Relaxed point defects in Rb2Ga2Se3 (C2/m)

Each is one defect in a periodic cell, named by the atoms that it adds and removes. Nearby atoms may have rearranged, and its site needn't be the most stable one. Unless it was free, the lattice is the bulk crystal's, which may come from another functional.

One interstitial Se atom (Ga16Rb16Se25, charge +2), relaxed in r2SCAN+rVV10:
57
Lattice="0 -12.3949 0 5.9648 -6.1975 -9.2654 8.378 -6.1975 9.2846" pbc="T T T"
Se 7.215 -16.391 -7.1
Se 7.492 -12.413 -6.92
Se 7.013 -8.53 -6.87
Ga 5.203 -16.981 -5.968
Ga 4.75 -8.531 -5.998
Ga 8.371 -14.484 -5.906
Ga 8.411 -10.349 -5.891
Se 3.734 -14.972 -5.767
Rb 4.89 -11.965 -4.774
Rb 8.666 -18.736 -4.73
Se 5.961 -17.141 -3.638
Ga 4.587 -8.636 -3.59
Ga 8.285 -14.347 -3.467
Ga 8.427 -10.304 -3.453
Ga 4.286 -15.368 -3.367
Se 6.061 -6.975 -2.639
Se 9.552 -16.249 -2.462
Se 2.178 -12.419 -2.534
Se 9.404 -12.357 -2.544
Se 9.75 -20.937 -2.351
Se 5.975 -13.973 -2.372
Se 2.502 -8.554 -2.385
Se 6.212 -10.03 -2.309
Se 2.393 -3.815 -2.25
Rb 10.578 -18.483 -0.214
Rb 6.993 -16.605 -0.235
Rb 3.766 -10.592 -0.081
Rb 3.766 -6.243 -0.147
Rb 14.286 -16.74 0.004
Rb 10.629 -14.204 -0.029
Rb 7.43 -12.281 0.102
Rb 3.503 -14.145 0.163
Rb 10.913 -10.383 0.163
Rb 7.27 -8.123 0.237
Se 11.733 -16.382 2.164
Se 4.673 -3.922 2.34
Se 8.251 -14.798 2.351
Se 5.202 -12.403 2.438
Se 4.674 -8.496 2.398
Se 8.793 -18.717 2.509
Se 12.206 -12.545 2.537
Se 8.347 -10.18 2.531
Ga 9.596 -16.561 3.417
Ga 6.042 -14.533 3.404
Ga 6.003 -10.31 3.444
Ga 9.441 -8.356 3.687
Rb 6.041 -6.16 4.566
Rb 9.589 -12.473 4.696
Ga 5.997 -14.512 5.841
Ga 9.536 -16.548 5.852
Ga 5.894 -10.279 5.865
Ga 9.33 -8.229 6.071
Se 6.909 -12.376 6.755
Se 7.317 -16.339 6.887
Se 7.104 -8.423 6.99
Rb 8.409 -14.227 9.216
Rb 8.382 -6.256 9.219

One interstitial Se atom (Ga16Rb16Se25, charge -2), relaxed in r2SCAN+rVV10:
57
Lattice="0 -12.3949 0 5.9648 -6.1975 -9.2654 8.378 -6.1975 9.2846" pbc="T T T"
Se 7.067 -8.539 -6.852
Se 7.401 -12.38 -6.648
Se 7.057 -16.242 -6.483
Ga 4.855 -8.272 -5.855
Ga 8.431 -10.308 -5.832
Ga 4.775 -16.472 -5.681
Ga 8.388 -14.403 -5.626
Rb 8.365 -18.695 -4.672
Rb 4.707 -12.446 -4.53
Ga 8.61 -10.301 -3.408
Ga 4.861 -8.283 -3.448
Ga 4.683 -16.511 -3.261
Ga 8.452 -14.467 -3.219
Se 6.315 -10.135 -2.563
Se 1.926 -12.49 -2.502
Se 2.615 -8.509 -2.453
Se 5.759 -6.23 -2.409
Se 9.77 -20.794 -2.339
Se 9.671 -16.49 -2.313
Se 6.115 -14.684 -2.306
Se 9.549 -12.314 -2.299
Se 2.403 -3.953 -2.248
Rb 13.44 -12.591 -0.52
Rb 7.178 -12.464 -0.053
Rb 4.31 -10.227 -0.105
Rb 7.163 -16.731 0.048
Rb 3.414 -14.118 0.012
Rb 7.264 -8.045 -0.027
Rb 10.922 -18.638 0.092
Rb 14.304 -16.76 0.064
Rb 10.642 -14.406 0.091
Rb 10.777 -10.418 0.128
Rb 0.255 -8.386 0.093
Rb 3.532 -6.211 0.052
Se 1.624 -11.383 0.473
Se 8.15 -10.199 2.313
Se 4.685 -3.899 2.311
Se 8.252 -14.636 2.428
Se 4.99 -12.434 2.396
Se 11.878 -20.867 2.47
Se 8.655 -18.592 2.474
Se 11.87 -16.321 2.455
Se 12.245 -12.372 2.563
Se 4.679 -8.403 2.581
Ga 9.591 -16.501 3.439
Ga 5.96 -14.453 3.381
Ga 5.923 -10.4 3.406
Ga 9.557 -8.371 3.364
Rb 6.049 -6.115 4.63
Rb 9.608 -12.34 4.656
Ga 5.995 -14.44 5.807
Ga 5.904 -10.517 5.819
Ga 9.527 -8.393 5.789
Ga 9.595 -16.531 5.865
Se 7.218 -8.697 6.685
Se 7.314 -16.217 6.787
Se 7.026 -12.469 6.799

One interstitial Se atom (Ga16Rb16Se25, charge -4), loosely relaxed in r2SCAN+rVV10:
57
Lattice="0 -12.3949 0 5.9648 -6.1975 -9.2654 8.378 -6.1975 9.2846" pbc="T T T"
Se 6.918 -8.134 -7.306
Se 7.235 -12.639 -7.084
Se 7.061 -16.46 -6.758
Ga 8.295 -14.444 -5.874
Ga 4.793 -16.556 -5.818
Ga 4.987 -8.348 -5.807
Ga 6.999 -10.318 -5.707
Se 9.157 -9.925 -4.682
Rb 8.403 -18.994 -4.577
Rb 4.699 -12.544 -4.569
Ga 7.691 -11.507 -3.514
Ga 4.85 -16.484 -3.392
Ga 8.47 -14.445 -3.408
Ga 4.809 -8.343 -3.327
Se 9.801 -16.452 -2.583
Se 2.099 -12.311 -2.452
Se 6.195 -14.715 -2.375
Se 2.438 -8.355 -2.415
Se 5.75 -6.164 -2.45
Se 2.596 -3.788 -2.351
Se 9.608 -12.714 -2.133
Se 5.874 -10.078 -2.032
Se 9.989 -20.489 -1.891
Rb 7.664 -16.688 -0.158
Rb 14.216 -20.643 -0.081
Rb 14.086 -12.192 -0.123
Rb 0.13 -4.293 -0.1
Rb 3.641 -14.079 0.005
Rb 7.168 -12.459 0.039
Rb 10.724 -10.545 0.024
Rb 7.267 -7.953 -0.017
Rb 11.012 -14.51 0.125
Rb 3.405 -10.425 0.102
Rb 3.731 -6.017 0.125
Rb 11.105 -18.391 0.183
Se 5.266 -16.113 1.84
Se 11.866 -20.901 2.408
Se 8.287 -10.034 2.357
Se 4.669 -8.416 2.392
Se 8.679 -18.536 2.524
Se 8.502 -14.474 2.492
Se 5.056 -12.285 2.517
Se 11.942 -16.37 2.57
Se 12.162 -12.39 2.578
Ga 9.649 -16.411 3.445
Ga 6.067 -14.48 3.36
Ga 6.029 -10.217 3.391
Ga 9.628 -8.238 3.418
Rb 5.751 -5.955 4.475
Rb 9.669 -12.176 4.674
Ga 6.098 -10.278 5.799
Ga 9.53 -16.412 5.854
Ga 5.862 -14.36 5.861
Ga 9.597 -8.21 5.858
Se 7.245 -16.302 6.731
Se 7.131 -12.298 6.727
Se 7.338 -8.367 6.805

One interstitial Se atom (Ga16Rb16Se25, charge +1, atomic moments summing to 0.7 μB), relaxed in r2SCAN+rVV10:
57
Lattice="0 -12.3949 0 5.9648 -6.1975 -9.2654 8.378 -6.1975 9.2846" pbc="T T T"
Se 7.21 -16.325 -7.266
Se 7.038 -8.518 -6.886
Se 7.423 -12.398 -6.844
Ga 5.135 -16.885 -6.193
Ga 8.333 -14.508 -5.918
Ga 8.404 -10.333 -5.862
Ga 4.821 -8.407 -5.851
Rb 4.819 -11.966 -4.742
Rb 8.581 -18.82 -4.643
Se 5.914 -17.113 -3.986
Ga 4.338 -15.422 -3.5
Ga 8.213 -14.404 -3.469
Ga 8.428 -10.358 -3.422
Ga 4.876 -8.517 -3.392
Se 9.41 -12.424 -2.555
Se 9.523 -16.295 -2.462
Se 2.18 -12.42 -2.534
Se 5.949 -14.042 -2.35
Se 2.607 -8.568 -2.403
Se 9.767 -20.968 -2.32
Se 6.238 -10.271 -2.324
Se 2.409 -3.811 -2.34
Se 6.006 -6.779 -2.214
Rb 10.639 -18.466 -0.16
Rb 6.989 -16.623 -0.206
Rb 0.109 -7.95 -0.167
Rb 3.807 -10.592 -0.096
Rb 14.285 -16.706 0.014
Rb 10.615 -14.267 -0.043
Rb 3.633 -6.205 -0.041
Rb 3.519 -14.174 0.119
Rb 7.419 -12.344 0.126
Rb 10.916 -10.398 0.163
Rb 7.317 -8.296 0.234
Se 11.776 -16.282 2.275
Se 8.231 -14.785 2.374
Se 12.198 -12.548 2.414
Se 4.663 -8.481 2.408
Se 4.666 -3.922 2.353
Se 8.74 -18.681 2.476
Se 5.138 -12.404 2.469
Se 8.334 -10.234 2.601
Se 12.017 -21.08 3.387
Ga 9.597 -16.547 3.428
Ga 6.016 -14.527 3.42
Ga 5.968 -10.307 3.455
Ga 9.431 -8.328 3.641
Rb 6.044 -6.144 4.579
Rb 9.67 -12.52 4.701
Ga 9.592 -16.524 5.861
Ga 5.999 -14.516 5.856
Ga 5.862 -10.276 5.867
Ga 9.335 -8.222 6.029
Se 6.914 -12.362 6.733
Se 7.357 -16.317 6.896
Se 7.105 -8.43 6.977
Rb 8.405 -6.275 9.189

One interstitial Se atom (Ga16Rb16Se25, charge -1, atomic moments summing to 0.6 μB), loosely relaxed in r2SCAN+rVV10:
57
Lattice="0 -12.3949 0 5.9648 -6.1975 -9.2654 8.378 -6.1975 9.2846" pbc="T T T"
Se 7.049 -8.567 -6.867
Se 7.396 -12.39 -6.684
Se 7.029 -16.24 -6.307
Ga 8.429 -10.323 -5.855
Ga 4.847 -8.292 -5.855
Ga 4.7 -16.486 -5.687
Ga 8.418 -14.36 -5.66
Rb 8.409 -18.767 -4.677
Rb 4.712 -12.437 -4.556
Ga 4.839 -8.279 -3.45
Ga 8.577 -10.331 -3.432
Ga 4.724 -16.501 -3.285
Ga 8.43 -14.484 -3.272
Se 6.305 -10.12 -2.566
Se 1.978 -12.46 -2.497
Se 9.666 -16.449 -2.354
Se 2.605 -8.507 -2.429
Se 5.764 -6.21 -2.444
Se 9.771 -20.866 -2.334
Se 6.123 -14.666 -2.319
Se 9.5 -12.376 -2.34
Se 2.471 -3.909 -2.26
Rb 13.488 -12.608 -0.49
Rb 4.258 -10.336 -0.163
Rb 14.322 -16.785 0.027
Rb 7.169 -16.734 0.045
Rb 3.396 -14.073 0.047
Rb 7.22 -12.446 -0.025
Rb 7.239 -8.043 -0.027
Rb 3.541 -6.207 0.029
Rb 10.877 -18.637 0.066
Rb 10.655 -14.405 0.081
Rb 10.778 -10.474 0.111
Rb 0.22 -8.36 0.132
Se 1.544 -11.296 0.673
Se 4.676 -3.884 2.295
Se 11.862 -20.871 2.444
Se 11.867 -16.328 2.44
Se 8.265 -14.663 2.438
Se 5.046 -12.413 2.402
Se 8.191 -10.142 2.359
Se 8.655 -18.608 2.49
Se 4.654 -8.432 2.507
Se 12.241 -12.381 2.564
Ga 9.606 -16.51 3.446
Ga 5.975 -14.462 3.38
Ga 5.942 -10.366 3.407
Ga 9.582 -8.338 3.399
Rb 6.03 -6.123 4.617
Rb 9.603 -12.341 4.675
Ga 5.99 -14.466 5.805
Ga 5.919 -10.474 5.813
Ga 9.567 -8.361 5.812
Ga 9.59 -16.514 5.87
Se 7.265 -8.677 6.694
Se 7.323 -16.224 6.804
Se 6.979 -12.463 6.782

One interstitial Se atom (Ga16Rb16Se25, charge -3, atomic moments summing to 0.6 μB), relaxed in r2SCAN+rVV10:
57
Lattice="0 -12.3949 0 5.9648 -6.1975 -9.2654 8.378 -6.1975 9.2846" pbc="T T T"
Se 6.893 -8.281 -7.198
Se 7.264 -12.667 -7.1
Se 7.052 -16.473 -6.777
Ga 8.322 -14.496 -5.895
Ga 4.786 -16.551 -5.827
Ga 7.126 -10.458 -5.761
Ga 4.887 -8.274 -5.824
Se 9.262 -9.866 -4.73
Rb 8.41 -18.968 -4.552
Rb 4.719 -12.529 -4.597
Ga 4.826 -16.489 -3.402
Ga 8.434 -14.548 -3.436
Ga 7.692 -11.11 -3.421
Ga 4.797 -8.316 -3.344
Se 9.805 -16.424 -2.549
Se 2.144 -12.323 -2.458
Se 5.756 -6.169 -2.466
Se 6.175 -14.711 -2.396
Se 2.474 -8.371 -2.396
Se 2.587 -3.801 -2.352
Se 9.367 -12.644 -2.245
Se 5.903 -10.04 -1.984
Se 9.997 -20.522 -1.887
Rb 14.175 -24.646 -0.083
Rb 14.202 -20.636 -0.095
Rb 7.638 -16.682 -0.14
Rb 0.112 -4.324 -0.13
Rb 10.94 -14.423 0.043
Rb 3.609 -14.092 0.028
Rb 10.725 -10.587 0.001
Rb 7.303 -7.911 0.024
Rb 7.125 -12.486 0.112
Rb 3.417 -10.438 0.119
Rb 3.746 -6.017 0.108
Rb 11.094 -18.401 0.182
Se 5.248 -16.105 1.857
Se 11.857 -20.917 2.399
Se 8.284 -10.044 2.361
Se 4.67 -8.419 2.384
Se 8.691 -18.53 2.543
Se 11.946 -16.331 2.522
Se 8.517 -14.49 2.481
Se 12.15 -12.39 2.551
Se 5.037 -12.294 2.561
Ga 6.096 -14.484 3.372
Ga 6.027 -10.221 3.389
Ga 9.623 -8.247 3.421
Ga 9.668 -16.415 3.45
Rb 5.765 -5.98 4.485
Rb 9.666 -12.205 4.678
Ga 6.11 -10.267 5.796
Ga 9.558 -16.431 5.861
Ga 5.881 -14.383 5.869
Ga 9.602 -8.208 5.861
Se 7.275 -16.332 6.743
Se 7.118 -12.296 6.72
Se 7.333 -8.353 6.818

Rb in place of one Ga atom (Ga15Rb17Se24, charge -2), relaxed in r2SCAN+rVV10:
56
Lattice="0 -12.3949 0 5.9648 -6.1975 -9.2654 8.378 -6.1975 9.2846" pbc="T T T"
Se 7.435 -16.176 -7.388
Se 7.038 -8.462 -6.865
Se 7.44 -12.373 -6.787
Ga 5.262 -15.911 -6.083
Ga 8.496 -14.485 -5.919
Ga 8.376 -10.279 -5.877
Ga 4.798 -8.203 -5.763
Rb 8.235 -18.415 -4.7
Rb 4.714 -12.593 -4.691
Rb 4.222 -4.765 -3.573
Ga 8.445 -10.368 -3.458
Ga 8.256 -14.444 -3.433
Ga 5.012 -8.429 -3.328
Se 2.112 -12.374 -2.502
Se 9.42 -12.414 -2.52
Se 6.188 -10.433 -2.52
Se 9.686 -20.871 -2.435
Se 9.624 -16.254 -2.384
Se 2.631 -8.499 -2.419
Se 6.158 -14.61 -2.316
Se 6.143 -6.711 -2.123
Se 1.842 -3.859 -1.896
Rb 3.911 -10.511 -0.158
Rb 10.523 -18.465 -0.097
Rb 3.586 -14.201 -0.066
Rb 7.124 -16.779 -0.021
Rb 7.26 -12.469 0.012
Rb 0.038 -12.414 0.026
Rb 10.823 -10.58 -0.013
Rb 3.61 -6.199 -0.024
Rb 10.725 -14.234 0.127
Rb 7.427 -8.449 0.15
Rb 13.913 -16.696 0.244
Se 11.681 -20.659 2.062
Se 4.639 -3.85 2.313
Se 8.203 -14.706 2.397
Se 4.844 -8.388 2.403
Se 5.029 -12.363 2.5
Se 8.551 -18.608 2.558
Se 11.749 -16.271 2.574
Se 12.304 -12.306 2.597
Se 8.356 -10.264 2.588
Ga 5.957 -14.465 3.413
Ga 9.495 -16.52 3.494
Ga 6.036 -10.291 3.452
Ga 9.641 -8.278 3.477
Rb 5.962 -5.991 4.603
Rb 9.509 -12.537 4.722
Ga 9.564 -16.474 5.909
Ga 5.953 -14.46 5.853
Ga 5.88 -10.216 5.864
Ga 9.409 -8.318 5.972
Se 6.834 -12.338 6.775
Se 7.067 -8.288 6.828
Se 7.319 -16.239 6.941
Rb 8.451 -14.052 9.127

Rb in place of one Ga atom (Ga15Rb17Se24, charge -1, atomic moments summing to 0.6 μB), relaxed in r2SCAN+rVV10:
56
Lattice="0 -12.3949 0 5.9648 -6.1975 -9.2654 8.378 -6.1975 9.2846" pbc="T T T"
Se 7.301 -16.215 -7.228
Se 7.044 -8.444 -6.868
Se 7.439 -12.349 -6.796
Ga 5.001 -16.264 -6.48
Ga 8.389 -10.265 -5.862
Ga 8.452 -14.417 -5.847
Ga 4.842 -8.258 -5.746
Rb 8.324 -18.487 -4.663
Rb 4.76 -12.531 -4.678
Rb 4.358 -4.509 -3.615
Ga 8.295 -14.407 -3.379
Ga 8.416 -10.34 -3.437
Ga 4.992 -8.396 -3.299
Se 2.133 -12.401 -2.517
Se 9.456 -12.372 -2.533
Se 6.165 -10.39 -2.465
Se 9.678 -20.851 -2.419
Se 9.625 -16.269 -2.389
Se 2.633 -8.502 -2.409
Se 6.192 -14.531 -2.292
Se 6.113 -6.636 -2.178
Se 1.882 -3.906 -1.911
Rb 0.136 -7.848 -0.164
Rb 10.587 -18.503 -0.092
Rb 3.613 -14.222 -0.064
Rb 3.799 -10.546 -0.116
Rb 10.773 -10.54 -0.055
Rb 7.141 -16.767 -0.014
Rb 7.298 -12.431 0.032
Rb 3.633 -6.166 -0.026
Rb 10.69 -14.244 0.077
Rb 7.336 -8.393 0.149
Rb 13.934 -16.671 0.222
Se 11.756 -20.723 2.168
Se 4.649 -3.855 2.335
Se 8.217 -14.714 2.414
Se 4.745 -8.428 2.393
Se 8.634 -18.633 2.545
Se 5.044 -12.376 2.486
Se 12.245 -12.317 2.534
Se 11.761 -16.247 2.551
Se 8.331 -10.244 2.563
Ga 5.971 -14.47 3.425
Ga 6.003 -10.3 3.445
Ga 9.517 -16.515 3.506
Ga 9.58 -8.32 3.535
Rb 6.009 -6.015 4.576
Rb 9.529 -12.509 4.735
Ga 9.571 -16.488 5.923
Ga 5.957 -14.457 5.866
Ga 5.885 -10.233 5.86
Ga 9.415 -8.348 6.017
Se 6.857 -12.337 6.777
Se 7.07 -8.307 6.828
Se 7.329 -16.239 6.958
Rb 8.399 -6.271 9.244

Rb in place of one Se atom (Ga16Rb17Se23, charge +1), relaxed in r2SCAN+rVV10:
56
Lattice="0 -12.3949 0 5.9648 -6.1975 -9.2654 8.378 -6.1975 9.2846" pbc="T T T"
Rb 7.734 -17.652 -7.24
Se 7.113 -8.505 -6.865
Se 7.252 -12.334 -6.727
Se 4.355 -5.819 -6.711
Ga 8.448 -10.35 -5.83
Ga 4.893 -8.101 -5.839
Ga 5.146 -15.919 -5.724
Ga 7.686 -14.557 -5.739
Rb 4.678 -12.195 -4.563
Rb 8.491 -18.987 -4.236
Ga 8.54 -10.311 -3.4
Ga 4.813 -8.129 -3.416
Ga 4.757 -16.279 -3.334
Ga 8.223 -14.44 -3.35
Se 9.372 -12.419 -2.466
Se 6.289 -9.931 -2.495
Se 9.577 -16.341 -2.397
Se 2.061 -12.447 -2.425
Se 2.568 -8.485 -2.382
Se 5.694 -6.03 -2.449
Se 2.46 -3.952 -2.404
Se 9.862 -21.027 -2.157
Se 6.031 -14.472 -2.163
Rb 13.902 -12.66 -0.399
Rb 4.034 -10.712 -0.449
Rb 10.822 -18.496 0.016
Rb 14.307 -16.729 0.002
Rb 7.176 -16.647 0.039
Rb 3.53 -14.405 0.005
Rb 10.678 -14.28 -0.017
Rb 0.009 -8.157 0.009
Rb 7.257 -12.295 0.086
Rb 7.112 -7.94 0.052
Rb 3.51 -6.265 0.058
Rb 10.7 -10.587 0.308
Se 4.049 -8.819 2.346
Se 11.83 -20.689 2.43
Se 11.874 -16.088 2.411
Se 4.943 -12.528 2.449
Se 4.703 -4.035 2.36
Se 8.637 -18.497 2.504
Se 8.248 -14.613 2.452
Se 8.055 -9.995 2.454
Ga 9.63 -16.419 3.439
Ga 5.968 -14.578 3.432
Ga 5.72 -10.366 3.38
Ga 9.539 -8.202 3.435
Rb 9.76 -12.334 4.528
Rb 5.861 -6.468 4.478
Ga 5.841 -10.429 5.796
Ga 9.594 -16.511 5.863
Ga 6.012 -14.539 5.865
Ga 9.52 -8.354 5.851
Se 6.976 -12.436 6.697
Se 7.21 -8.638 6.747
Se 7.336 -16.367 6.824

Rb in place of one Se atom (Ga16Rb17Se23, charge +3), relaxed in r2SCAN+rVV10:
56
Lattice="0 -12.3949 0 5.9648 -6.1975 -9.2654 8.378 -6.1975 9.2846" pbc="T T T"
Se 7.057 -8.289 -6.865
Se 7.441 -12.214 -6.77
Rb 7.385 -17.09 -6.104
Ga 8.438 -10.102 -5.851
Ga 4.798 -8.31 -5.834
Ga 4.066 -16.465 -5.603
Ga 8.664 -13.906 -5.637
Rb 4.739 -12.291 -4.689
Rb 8.814 -19.231 -4.244
Ga 8.43 -10.292 -3.408
Ga 4.786 -8.256 -3.425
Ga 4.715 -16.464 -3.285
Ga 8.259 -14.542 -3.341
Se 5.847 -6.123 -2.654
Se 9.325 -12.455 -2.612
Se 9.555 -16.413 -2.516
Se 2.14 -12.413 -2.538
Se 6.01 -14.586 -2.429
Se 6.193 -10.05 -2.441
Se 2.569 -8.452 -2.378
Se 2.414 -3.947 -2.441
Se 9.91 -21.179 -2.111
Rb 3.816 -10.61 -0.266
Rb 10.668 -14.343 -0.086
Rb 3.653 -6.146 -0.077
Rb 10.737 -18.571 -0.005
Rb 7.122 -16.67 -0.012
Rb 14.33 -16.627 0.012
Rb 3.533 -14.29 -0.04
Rb 7.194 -12.356 -0.007
Rb 7.209 -7.994 -0.023
Rb 10.709 -10.768 0.184
Se 11.839 -16.242 2.333
Se 4.504 -8.512 2.3
Se 11.726 -20.838 2.375
Se 8.224 -14.628 2.364
Se 8.16 -10.078 2.388
Se 4.674 -3.875 2.363
Se 8.59 -18.494 2.453
Se 4.931 -12.372 2.452
Se 12.342 -12.332 2.497
Ga 9.594 -16.431 3.407
Ga 5.991 -14.461 3.409
Ga 5.925 -10.318 3.391
Ga 9.409 -8.197 3.399
Rb 9.498 -12.479 4.622
Rb 6.076 -6.087 4.633
Ga 9.615 -16.474 5.84
Ga 5.912 -10.313 5.8
Ga 9.494 -8.267 5.818
Ga 6.04 -14.519 5.874
Se 6.881 -12.365 6.765
Se 7.22 -8.498 6.809
Se 7.411 -16.269 6.909
Rb 8.195 -6.328 9.013
Rb 8.396 -14.167 9.246

Rb in place of one Se atom (Ga16Rb17Se23, charge -1), relaxed in r2SCAN+rVV10:
56
Lattice="0 -12.3949 0 5.9648 -6.1975 -9.2654 8.378 -6.1975 9.2846" pbc="T T T"
Rb 5.951 -14.258 -9.083
Se 7.032 -8.243 -6.848
Se 7.349 -12.022 -6.715
Ga 4.971 -16.425 -6.247
Ga 7.924 -14.399 -6.118
Ga 4.689 -8.257 -5.856
Ga 8.426 -10.069 -5.823
Rb 4.75 -12.417 -4.575
Rb 8.477 -18.957 -4.201
Ga 4.736 -16.381 -3.658
Ga 8.268 -14.362 -3.589
Ga 8.55 -10.23 -3.386
Ga 4.792 -8.208 -3.429
Se 9.609 -16.304 -2.478
Se 6.264 -10.015 -2.496
Se 5.653 -6.125 -2.476
Se 2.054 -12.398 -2.386
Se 9.358 -12.329 -2.44
Se 2.461 -3.885 -2.398
Se 6.073 -14.612 -2.326
Se 2.535 -8.472 -2.34
Se 9.856 -20.932 -2.112
Rb 4.022 -10.621 -0.392
Rb 13.993 -12.483 -0.115
Rb 7.162 -16.672 -0.024
Rb 14.336 -16.588 0.022
Rb 10.642 -14.369 0.008
Rb 3.595 -14.32 -0.031
Rb 7.239 -12.387 0.039
Rb 10.728 -18.505 0.068
Rb 7.152 -8.022 0.06
Rb 3.53 -6.205 0.065
Rb 10.783 -10.573 0.198
Rb 2.039 -11.203 2.215
Se 4.55 -8.645 2.275
Se 11.704 -20.732 2.424
Se 11.845 -16.379 2.44
Se 8.24 -10.091 2.431
Se 4.705 -3.885 2.39
Se 8.504 -18.504 2.54
Se 8.262 -14.641 2.465
Se 11.981 -12.528 2.525
Se 5.057 -12.449 2.531
Ga 5.975 -10.274 3.4
Ga 9.514 -8.195 3.447
Ga 9.585 -16.485 3.467
Ga 6.022 -14.522 3.49
Rb 5.809 -6.33 4.551
Rb 9.545 -12.346 4.717
Ga 5.902 -10.333 5.837
Ga 9.576 -16.485 5.904
Ga 6.031 -14.464 5.94
Ga 9.486 -8.307 5.881
Se 7.336 -16.3 6.914
Se 6.946 -12.367 6.857
Se 7.19 -8.476 6.856

Rb in place of one Se atom (Ga16Rb17Se23, charge +2, atomic moments summing to 0.5 μB), relaxed in r2SCAN+rVV10:
56
Lattice="0 -12.3949 0 5.9648 -6.1975 -9.2654 8.378 -6.1975 9.2846" pbc="T T T"
Rb 5.989 -14.227 -9.221
Se 7.085 -8.333 -6.856
Se 7.419 -12.153 -6.817
Rb 7.384 -17.386 -6.182
Ga 8.299 -14.233 -5.955
Ga 8.461 -10.161 -5.834
Ga 4.828 -8.297 -5.832
Ga 4.167 -16.382 -5.625
Rb 4.791 -12.31 -4.69
Rb 8.842 -19.26 -4.163
Ga 8.298 -14.466 -3.498
Ga 8.472 -10.316 -3.38
Ga 4.788 -8.242 -3.422
Ga 4.762 -16.393 -3.284
Se 5.837 -6.101 -2.658
Se 9.563 -16.367 -2.539
Se 2.166 -12.394 -2.54
Se 9.294 -12.448 -2.499
Se 2.445 -3.917 -2.455
Se 6.065 -14.563 -2.401
Se 6.201 -10.027 -2.439
Se 2.561 -8.423 -2.387
Se 9.946 -21.19 -2.056
Rb 3.796 -10.55 -0.224
Rb 10.678 -14.351 -0.088
Rb 3.652 -6.146 -0.056
Rb 10.728 -18.535 -0.013
Rb 7.151 -16.642 -0.016
Rb 3.555 -14.281 -0.042
Rb 7.142 -12.334 0.024
Rb 7.191 -7.979 -0.004
Rb 10.662 -10.779 0.241
Se 11.845 -16.226 2.35
Se 4.555 -8.481 2.305
Se 11.688 -20.8 2.365
Se 8.238 -14.589 2.384
Se 8.149 -10.064 2.403
Se 4.698 -3.862 2.361
Se 8.564 -18.47 2.481
Se 4.917 -12.374 2.488
Se 12.378 -12.298 2.512
Ga 9.594 -16.408 3.415
Ga 5.992 -14.456 3.428
Ga 5.89 -10.274 3.387
Ga 9.399 -8.184 3.405
Rb 9.536 -12.419 4.619
Rb 5.924 -6.169 4.605
Ga 9.621 -16.462 5.841
Ga 5.909 -10.335 5.799
Ga 9.501 -8.25 5.822
Ga 6.054 -14.522 5.893
Se 6.918 -12.379 6.78
Se 7.226 -8.502 6.803
Se 7.41 -16.299 6.886
Rb 8.202 -6.338 9.002
Rb 8.372 -10.438 9.257

Ga in place of one Rb atom (Ga17Rb15Se24, charge +2), loosely relaxed in r2SCAN+rVV10:
56
Lattice="0 -12.3949 0 5.9648 -6.1975 -9.2654 8.378 -6.1975 9.2846" pbc="T T T"
Ga 6.454 -18.595 -8.241
Se 7.042 -16.456 -6.945
Se 7.045 -8.342 -6.943
Se 7.335 -12.395 -6.73
Ga 4.761 -16.467 -5.888
Ga 8.504 -14.416 -5.906
Ga 8.506 -10.376 -5.907
Ga 4.759 -8.338 -5.892
Rb 8.485 -18.598 -4.613
Rb 4.485 -12.393 -4.53
Ga 8.295 -14.545 -3.459
Ga 8.292 -10.247 -3.457
Ga 4.734 -16.547 -3.435
Ga 4.729 -8.251 -3.442
Se 9.255 -12.396 -2.701
Se 6.054 -14.689 -2.49
Se 6.053 -10.107 -2.491
Se 5.737 -6.204 -2.548
Se 9.646 -20.89 -2.416
Se 9.639 -16.304 -2.419
Se 2.496 -8.472 -2.421
Se 2.493 -3.929 -2.437
Se 1.52 -12.397 -1.827
Rb 10.754 -18.596 -0.051
Rb 10.789 -14.232 -0.095
Rb 10.799 -10.562 -0.093
Rb 7.197 -16.715 -0.023
Rb 3.647 -14.309 -0.046
Rb 7.301 -12.402 -0.018
Rb 3.657 -10.493 -0.047
Rb 7.198 -8.084 -0.022
Rb 3.555 -6.198 -0.021
Se 12.552 -12.399 2.13
Se 4.72 -8.443 2.345
Se 4.722 -3.959 2.344
Se 11.811 -20.884 2.405
Se 11.816 -16.313 2.381
Se 5.064 -12.398 2.374
Se 8.646 -18.597 2.481
Se 8.3 -14.732 2.473
Se 8.294 -10.074 2.472
Ga 6 -14.463 3.393
Ga 5.993 -10.335 3.394
Ga 9.595 -16.582 3.5
Ga 9.581 -8.22 3.498
Rb 9.661 -12.405 4.579
Rb 6.059 -6.2 4.635
Ga 5.946 -14.461 5.81
Ga 5.938 -10.34 5.812
Ga 9.465 -16.526 5.992
Ga 9.461 -8.263 5.996
Se 6.935 -12.399 6.722
Se 7.209 -16.261 6.857
Se 7.206 -8.54 6.852
Rb 8.368 -14.298 9.243
Rb 8.374 -10.498 9.239
